Relaxed point defects in Ga2GeI8 (C2/m)

Each is one defect in a periodic cell, named by the atoms that it adds and removes. Nearby atoms may have rearranged, and its site needn't be the most stable one. Unless it was free, the lattice is the bulk crystal's, which may come from another functional.

One interstitial Cl atom (ClGa10Ge5I40, charge -1), relaxed in r2SCAN+rVV10:
56
Lattice="-7.6155 4.3276 6.8038 -7.3386 -12.9827 -0.063 6.7849 4.3276 13.7966" pbc="T T T"
I -4.809 -4.376 1.649
I -1.454 -1.915 1.718
I -5.086 -8.765 1.759
Ga -2.744 0.104 2.633
Ga -4.952 -4.399 4.224
I -9.982 -8.558 5.001
I -6.351 -10.955 5.07
I -6.295 -6.461 5.111
I -2.564 -4.4 5.069
I -6.249 -2.386 5.139
I -2.88 0.082 5.207
Ge -7.657 -4.387 6.814
Cl -7.657 0.01 6.856
Ge -0.331 -0.02 6.853
I -8.978 -6.481 8.538
I -5.15 -4.341 8.528
I -9.041 -2.405 8.521
I 2.168 -0.011 8.488
I -5.151 4.285 8.5
I -5.343 -8.68 8.617
I -1.667 -6.583 8.588
I -1.528 -2.1 8.598
I -5.112 -0.016 8.611
I -1.51 2.052 8.604
Ga -10.326 -4.428 9.423
Ga -2.983 -8.638 9.486
Ga -2.815 -0.022 9.55
Ga -5.304 -4.318 11.089
Ga 1.946 -0.002 11.064
Ga -5.295 4.302 11.065
I -6.659 -2.265 11.928
I -6.651 2.251 11.897
I -3.12 -8.624 12.048
I -6.623 -6.366 11.993
I -10.456 -4.434 12.008
I -2.946 -4.292 11.962
I 0.646 -2.071 12.029
I 0.659 2.066 12.037
I -2.942 4.281 11.964
I -3.045 0.001 12.126
Ge -7.958 -4.31 13.688
Ge -0.613 -8.586 13.764
Ge -0.552 -0.004 13.772
I -5.446 -4.209 15.357
I -1.955 -6.497 15.462
I -1.876 -2.055 15.491
I -5.557 0.036 15.452
I -1.85 2.057 15.529
I -1.904 6.622 15.509
I 1.659 4.438 15.571
Ga -3.206 0.002 16.354
Ga -5.577 -4.228 17.942
I -6.916 -2.17 18.828
I -3.376 4.331 18.816
I -3.378 0.016 18.918
I 0.473 6.732 18.906

One interstitial Cl atom (ClGa10Ge5I40, charge +1), relaxed in r2SCAN+rVV10:
56
Lattice="-7.6155 4.3276 6.8038 -7.3386 -12.9827 -0.063 6.7849 4.3276 13.7966" pbc="T T T"
I -1.457 -1.973 1.643
I -4.791 -4.443 1.675
I -5.026 -8.992 1.758
Ga -2.744 0.039 2.659
Ga -4.902 -4.371 4.253
I -10.18 -8.737 5.13
I -6.211 -6.444 5.112
I -10.088 -4.454 5.083
I -2.523 -4.329 5.059
I -6.268 -2.336 5.116
I -2.733 -0.027 5.233
I -6.283 -10.922 5.308
Ge -7.591 -4.409 6.764
Ge -0.161 -0.164 6.952
I -9.05 -2.409 8.433
I -5.025 1.991 8.396
I -12.608 -8.222 8.513
I -1.693 -6.615 8.527
I -8.847 -6.503 8.5
I -5.107 -4.389 8.501
I -5.407 -8.68 8.634
I -1.238 -2.386 8.637
Cl -4.52 -0.741 8.581
I 2.343 -0.148 8.615
I -1.335 1.746 8.792
Ga -3.006 -8.667 9.37
Ga -10.225 -4.5 9.381
Ga -2.547 -0.405 9.595
Ga -5.266 -4.351 11.064
Ga 2.195 -0.124 11.198
Ga -5.188 4.42 11.277
I -10.409 -4.382 11.929
I -6.629 -2.286 11.865
I -6.482 2.28 11.903
I -2.772 4.267 11.87
I -3.237 -8.647 11.977
I -6.612 -6.385 11.975
I -2.915 -4.365 11.958
I 0.915 -2.194 12.103
I -3.037 -0.193 12.065
I 0.868 1.904 12.138
Ge -0.883 -8.589 13.506
Ge -7.911 -4.328 13.637
Ge -0.455 -0.165 13.821
I -5.43 -4.291 15.326
I -2.002 6.593 15.329
I -2.026 -6.557 15.447
I -5.453 -0.126 15.373
I -1.781 1.905 15.445
I -1.775 -2.217 15.512
I 1.662 4.343 15.632
Ga -3.125 -0.147 16.317
Ga -5.675 -4.282 17.879
I 0.154 6.71 18.649
I -7.005 -2.205 18.72
I -3.04 4.255 18.813

One interstitial Cl atom (ClGa10Ge5I40, atomic moments summing to 0.7 μB), loosely relaxed in r2SCAN+rVV10:
56
Lattice="-7.6155 4.3276 6.8038 -7.3386 -12.9827 -0.063 6.7849 4.3276 13.7966" pbc="T T T"
I -1.262 -2.075 1.565
I -5.049 -8.919 1.658
I -4.803 -4.349 1.683
Ga -2.475 0.025 2.463
Ga -4.896 -4.279 4.251
I -9.944 -8.705 4.587
I -2.516 -4.237 5.049
I -6.216 -6.348 5.117
I -10.122 -4.418 5.134
I -6.216 -2.216 5.117
I -2.568 0.087 5.061
I 1.184 2.157 5.812
Ge -14.628 -8.704 6.531
Ge -7.586 -4.291 6.781
Ge -0.319 -0.021 7.129
I -11.77 -8.746 7.316
I -1.706 -6.575 8.398
I -8.822 -6.373 8.479
I -5.11 -4.236 8.462
I -9.008 -2.299 8.457
I -5.39 -8.498 8.747
I -1.737 -2.045 8.72
I -5.34 0.231 8.695
I 2.213 -0.105 8.8
I -1.533 2.027 8.808
Ga -10.303 -4.393 9.283
Ga -2.968 -8.613 9.41
Ga -3.011 0.042 9.608
Cl -6.315 4.519 9.677
Ga -5.278 -4.307 11.022
Ga 2.159 -0.034 11.348
Ga -5.351 4.345 11.634
I -10.461 -4.317 11.848
I -6.645 -2.251 11.844
I -2.866 4.311 11.813
I -6.608 -6.368 11.896
I -2.92 -4.31 11.898
I -2.947 -8.682 11.962
I 0.79 -2.085 12.169
I -3.093 -0.016 12.174
I 0.86 2.056 12.169
I -6.521 2.178 12.427
Ge -7.991 -4.313 13.513
Ge -0.526 0.001 13.818
I -5.385 -4.347 15.047
I -1.859 -6.561 15.167
I -2.065 6.622 15.236
I -1.787 -2.087 15.476
I -5.522 -0.121 15.509
I -1.863 2.027 15.537
I 1.89 4.32 15.512
Ga -3.165 -0.065 16.372
Ga -5.598 -4.348 17.574
I -6.948 -2.316 18.457
I 0.39 6.585 18.473
I -3.062 4.269 18.895
